Relaxed structures: P63/mmc V2GaC(0001) on P-3m1 Co2AlSi2(0001)

7 cells of V2GaC(0001) on 4 of Co2AlSi2(0001), with [41-50] along [11-20]; the film is strained by +0.8% and +0.8% in the plane and −0.6% along its normal. The learned potential PET-MAD placed the film on the substrate, for up to three pairs of terminations. DFT then relaxed up to 6 Å on each side of the interface, with the rest of the substrate held and the rest of the film rigid, and the same atoms of each slab alone.

The interface (12 Al, 14 C, 24 Co, 14 Ga, 24 Si and 28 V atoms), relaxed in r2SCAN+rVV10:
116
Lattice="7.7678 0 0 -3.8839 6.7271 0 0 0 38.4" pbc="T T F"
Si 0 2.247 6.881
Si 3.884 2.247 6.881
Si -1.942 5.611 6.881
Si 1.942 5.611 6.881
Co 1.943 1.126 7.624
Co 5.827 1.126 7.624
Co 0.001 4.49 7.624
Co 3.885 4.49 7.624
Al 0 0.006 8.293
Al 3.884 0.006 8.293
Al -1.942 3.369 8.293
Al 1.942 3.369 8.293
Co 0 2.248 9.168
Co 3.884 2.248 9.168
Co -1.942 5.611 9.168
Co 1.942 5.611 9.168
Si 1.942 1.126 9.959
Si 5.826 1.126 9.959
Si 0 4.49 9.959
Si 3.884 4.49 9.959
Si -0.001 2.244 11.395
Si 3.883 2.244 11.395
Si -1.943 5.608 11.395
Si 1.941 5.608 11.395
Co 1.942 1.121 12.231
Co 5.826 1.121 12.231
Co 0 4.485 12.231
Co 3.884 4.485 12.231
Al 0 0 12.972
Al 3.884 0 12.972
Al -1.942 3.364 12.972
Al 1.942 3.364 12.972
Co 0 2.242 13.714
Co 3.884 2.242 13.714
Co -1.942 5.606 13.714
Co 1.942 5.606 13.714
Si 1.919 1.107 14.562
Si 5.848 1.111 14.562
Si -0.002 4.487 14.561
Si 3.88 4.512 14.562
Si 3.883 2.244 15.9
Si -0.002 2.194 15.984
Si -1.985 5.634 15.984
Si 1.984 5.631 15.984
Co 1.886 1.101 16.816
Co 5.871 1.086 16.817
Co -0.001 4.487 16.796
Co 3.891 4.546 16.816
Al -1.913 3.374 17.486
Al 1.918 3.389 17.486
Al -0.01 6.698 17.489
Al -0.002 0.003 17.789
Co 3.882 2.244 18.092
Co 0.059 2.275 18.502
Co -1.952 5.542 18.504
Co 1.887 5.648 18.507
Si -0.003 4.489 19.049
Si 2.207 1.115 19.054
Si 5.698 1.363 19.054
Si 3.741 4.255 19.053
V 3.876 2.248 20.855
V -1.093 3.181 20.904
V 1.668 4.202 20.904
V -0.601 6.084 20.905
V 4.465 5.185 21.05
V 6.122 0.266 21.053
V 1.036 1.292 21.051
C 4.433 0.642 21.993
C 2.206 2.566 21.993
C 4.987 3.534 21.992
C -0.008 4.49 22.037
C -0.612 1.609 22.099
C 2.787 5.407 22.099
C -2.202 6.452 22.098
V 2.805 0.98 23.122
V 5.508 1.955 23.122
V 0.549 2.903 23.132
V 3.313 3.808 23.122
V -1.662 4.801 23.131
V 1.087 5.766 23.132
V 7.76 0.005 23.195
Ga 6.07 0.331 25.219
Ga 1.115 1.306 25.22
Ga 3.874 2.248 25.228
Ga -1.115 3.209 25.217
Ga 1.653 4.175 25.217
Ga 4.437 5.108 25.22
Ga -0.568 6.088 25.217
V 7.76 0.005 27.292
V 2.766 0.966 27.292
V 5.541 1.927 27.292
V 0.547 2.888 27.292
V 3.321 3.849 27.292
V -1.672 4.81 27.292
V 1.102 5.771 27.292
C 4.431 0.645 28.383
C -0.563 1.606 28.383
C 2.211 2.567 28.383
C 4.986 3.528 28.383
C -0.008 4.489 28.383
C 2.766 5.45 28.383
C -2.227 6.411 28.383
V 6.097 0.326 29.473
V 1.104 1.287 29.473
V 3.878 2.248 29.473
V -1.116 3.209 29.473
V 1.659 4.17 29.473
V 4.433 5.131 29.473
V -0.561 6.092 29.473
Ga -0.003 0.013 31.546
Ga 2.772 0.974 31.546
Ga 5.546 1.935 31.546
Ga 0.552 2.896 31.546
Ga 3.326 3.857 31.546
Ga -1.667 4.818 31.546
Ga 1.107 5.779 31.546

The strained slab of P63/mmc V2GaC(0001) alone (14 C, 14 Ga and 28 V atoms), relaxed in r2SCAN+rVV10:
56
Lattice="7.7678 0 0 -3.8839 6.7271 0 0 0 24" pbc="T T F"
V 6.091 0.326 6.734
V 1.097 1.287 6.734
V 3.871 2.248 6.734
V -1.122 3.209 6.734
V 1.652 4.17 6.734
V 4.426 5.131 6.734
V -0.568 6.092 6.734
C 4.425 0.647 7.747
C -0.569 1.608 7.747
C 2.206 2.569 7.747
C 4.98 3.53 7.747
C -0.014 4.491 7.747
C 2.76 5.452 7.747
C -2.233 6.413 7.747
V 7.753 0.007 8.867
V 2.759 0.968 8.867
V 5.534 1.929 8.867
V 0.54 2.89 8.867
V 3.314 3.851 8.867
V -1.679 4.812 8.867
V 1.095 5.773 8.867
Ga 6.089 0.326 10.955
Ga 1.096 1.288 10.955
Ga 3.87 2.248 10.955
Ga -1.124 3.209 10.955
Ga 1.65 4.17 10.955
Ga 4.425 5.131 10.955
Ga -0.569 6.093 10.955
V 7.755 0.005 13.02
V 2.762 0.966 13.02
V 5.536 1.927 13.02
V 0.542 2.888 13.02
V 3.316 3.849 13.02
V -1.677 4.81 13.02
V 1.097 5.771 13.02
C 4.426 0.645 14.111
C -0.568 1.606 14.111
C 2.207 2.567 14.111
C 4.981 3.528 14.111
C -0.013 4.489 14.111
C 2.761 5.45 14.111
C -2.232 6.411 14.111
V 6.093 0.326 15.201
V 1.099 1.287 15.201
V 3.873 2.248 15.201
V -1.12 3.209 15.201
V 1.654 4.17 15.201
V 4.428 5.131 15.201
V -0.566 6.092 15.201
Ga -0.007 0.013 17.275
Ga 2.767 0.974 17.275
Ga 5.541 1.935 17.275
Ga 0.547 2.896 17.275
Ga 3.322 3.857 17.275
Ga -1.672 4.818 17.275
Ga 1.102 5.779 17.275
